Relaxed structures: P63/mmc Nb2AlC(0001) on P6422 TaSi2(0001)

7 cells of Nb2AlC(0001) on 3 of TaSi2(0001), with [1-540] along [1-100]; the film is strained by +0.8% and +0.8% in the plane and −0.6% along its normal. The learned potential PET-MAD placed the film on the substrate, for up to three pairs of terminations. DFT then relaxed up to 6 Å on each side of the interface, with the rest of the substrate held and the rest of the film rigid, and the same atoms of each slab alone.

The interface (14 Al, 14 C, 28 Nb, 36 Si and 18 Ta atoms), relaxed in r2SCAN+rVV10:
110
Lattice="0 8.2571 0 -7.1508 -4.1285 0 0 0 38.4" pbc="T T F"
Si -3.612 -0.725 6.79
Si -5.927 0.728 6.789
Si -1.16 0.728 6.789
Si -5.995 3.403 6.79
Si -1.228 3.403 6.79
Si -3.544 4.857 6.789
Ta -5.958 -2.064 6.897
Ta -3.574 2.064 6.897
Ta -1.191 6.193 6.897
Si -4.764 -1.311 8.993
Ta -2.385 0 8.99
Si -4.768 1.307 8.993
Si -0.001 1.307 8.993
Si -7.148 2.818 8.993
Si -2.38 2.818 8.993
Ta -4.768 4.128 8.99
Ta -0.001 4.128 8.99
Si -2.385 5.436 8.993
Si -6.011 -3.463 11.161
Ta -3.576 -2.064 11.157
Si -5.908 -0.662 11.159
Si -3.627 0.665 11.161
Ta -5.959 2.064 11.157
Ta -1.192 2.064 11.157
Si -3.525 3.466 11.159
Si -1.244 4.794 11.161
Si -1.141 7.595 11.159
Ta -5.956 -2.059 13.34
Si -3.645 -0.658 13.331
Si -1.121 0.668 13.336
Si -5.993 3.477 13.339
Ta -1.196 6.192 13.344
Si -5.914 0.663 13.37
Ta -3.576 2.066 13.353
Si -1.247 3.469 13.374
Si -3.523 4.785 13.356
Si -7.137 -2.852 15.516
Si -4.77 -1.304 15.525
Ta -2.395 0.011 15.473
Si -7.109 2.808 15.476
Si -2.411 5.441 15.531
Si -4.744 1.292 15.568
Si -2.377 2.844 15.573
Ta -4.754 4.126 15.562
Ta -0.009 4.124 15.583
Si -1.143 7.545 17.514
Ta -3.597 -1.951 17.667
Ta -6.021 1.966 17.679
Ta -1.07 2.058 17.673
Si -3.373 0.785 17.823
Si -5.991 4.609 17.845
Si -5.976 -0.693 17.886
Si -3.639 3.454 17.935
Si -1.308 4.945 17.874
Nb -1.219 -0.703 20.044
Nb -4.314 -0.134 20.035
Nb -6.311 -2.422 20.071
Nb -2.296 2.193 20.121
Nb -0.147 4.608 20.139
Nb -3.179 5.142 20.122
Nb -5.293 2.925 20.155
C -2.891 -1.296 21.317
C -0.885 1.051 21.317
C -3.967 1.645 21.347
C -7.014 2.262 21.345
C -5.979 -0.708 21.374
C -1.865 3.972 21.356
C -4.93 4.652 21.355
Nb -4.597 -1.878 22.549
Nb -2.58 0.454 22.564
Nb -5.644 1.064 22.564
Nb -0.54 2.805 22.567
Nb -3.598 3.418 22.604
Nb -6.671 4.023 22.573
Nb -1.544 5.783 22.589
Al -6.318 -2.475 24.8
Al -4.275 -0.116 24.8
Al -2.232 2.243 24.8
Al -5.297 2.833 24.8
Al -0.189 4.602 24.8
Al -3.254 5.192 24.8
Al -1.211 7.551 24.8
Nb -4.616 -1.885 27.021
Nb -2.573 0.474 27.021
Nb -5.638 1.064 27.021
Nb -0.53 2.834 27.021
Nb -3.595 3.423 27.021
Nb -6.659 4.013 27.021
Nb -1.552 5.783 27.021
C -2.914 -1.295 28.262
C -5.979 -0.705 28.262
C -0.871 1.064 28.262
C -3.936 1.654 28.262
C -7 2.244 28.262
C -1.893 4.013 28.262
C -4.957 4.603 28.262
Nb -6.32 -2.476 29.488
Nb -4.277 -0.117 29.488
Nb -2.233 2.242 29.488
Nb -5.298 2.832 29.488
Nb -0.19 4.601 29.488
Nb -3.255 5.191 29.488
Nb -1.212 7.55 29.488
Al -4.61 -1.885 31.69
Al -2.567 0.474 31.69
Al -5.631 1.063 31.69
Al -0.524 2.833 31.69
Al -3.588 3.423 31.69
Al -6.653 4.012 31.69
Al -1.545 5.782 31.69

The strained slab of P63/mmc Nb2AlC(0001) alone (14 Al, 14 C and 28 Nb atoms), relaxed in r2SCAN+rVV10:
56
Lattice="0 8.2571 0 -7.1508 -4.1285 0 0 0 25.6" pbc="T T F"
Nb -6.296 -2.454 7.015
Nb -1.189 -0.684 7.015
Nb -4.253 -0.094 7.015
Nb -2.21 2.265 7.015
Nb -5.275 2.855 7.015
Nb -0.167 4.624 7.015
Nb -3.232 5.214 7.015
C -2.896 -1.284 8.174
C -5.96 -0.695 8.174
C -0.853 1.075 8.174
C -3.917 1.665 8.174
C -6.982 2.255 8.174
C -1.874 4.024 8.174
C -4.939 4.614 8.174
Nb -4.603 -1.886 9.424
Nb -2.559 0.473 9.424
Nb -5.624 1.063 9.424
Nb -0.516 2.832 9.424
Nb -3.581 3.422 9.424
Nb -6.646 4.012 9.424
Nb -1.538 5.781 9.424
Al -6.303 -2.465 11.666
Al -4.26 -0.106 11.666
Al -2.217 2.253 11.666
Al -5.282 2.843 11.666
Al -0.174 4.612 11.666
Al -3.239 5.202 11.666
Al -1.195 7.561 11.666
Nb -4.601 -1.875 13.887
Nb -2.558 0.485 13.887
Nb -5.622 1.075 13.887
Nb -0.515 2.844 13.887
Nb -3.579 3.434 13.887
Nb -6.644 4.023 13.887
Nb -1.536 5.793 13.887
C -2.899 -1.285 15.128
C -5.963 -0.695 15.128
C -0.856 1.074 15.128
C -3.92 1.664 15.128
C -6.985 2.254 15.128
C -1.877 4.023 15.128
C -4.942 4.613 15.128
Nb -6.304 -2.466 16.355
Nb -4.261 -0.107 16.355
Nb -2.218 2.252 16.355
Nb -5.283 2.842 16.355
Nb -0.175 4.611 16.355
Nb -3.24 5.201 16.355
Nb -1.196 7.56 16.355
Al -4.595 -1.875 18.556
Al -2.551 0.484 18.556
Al -5.616 1.074 18.556
Al -0.508 2.843 18.556
Al -3.573 3.433 18.556
Al -6.638 4.023 18.556
Al -1.53 5.792 18.556
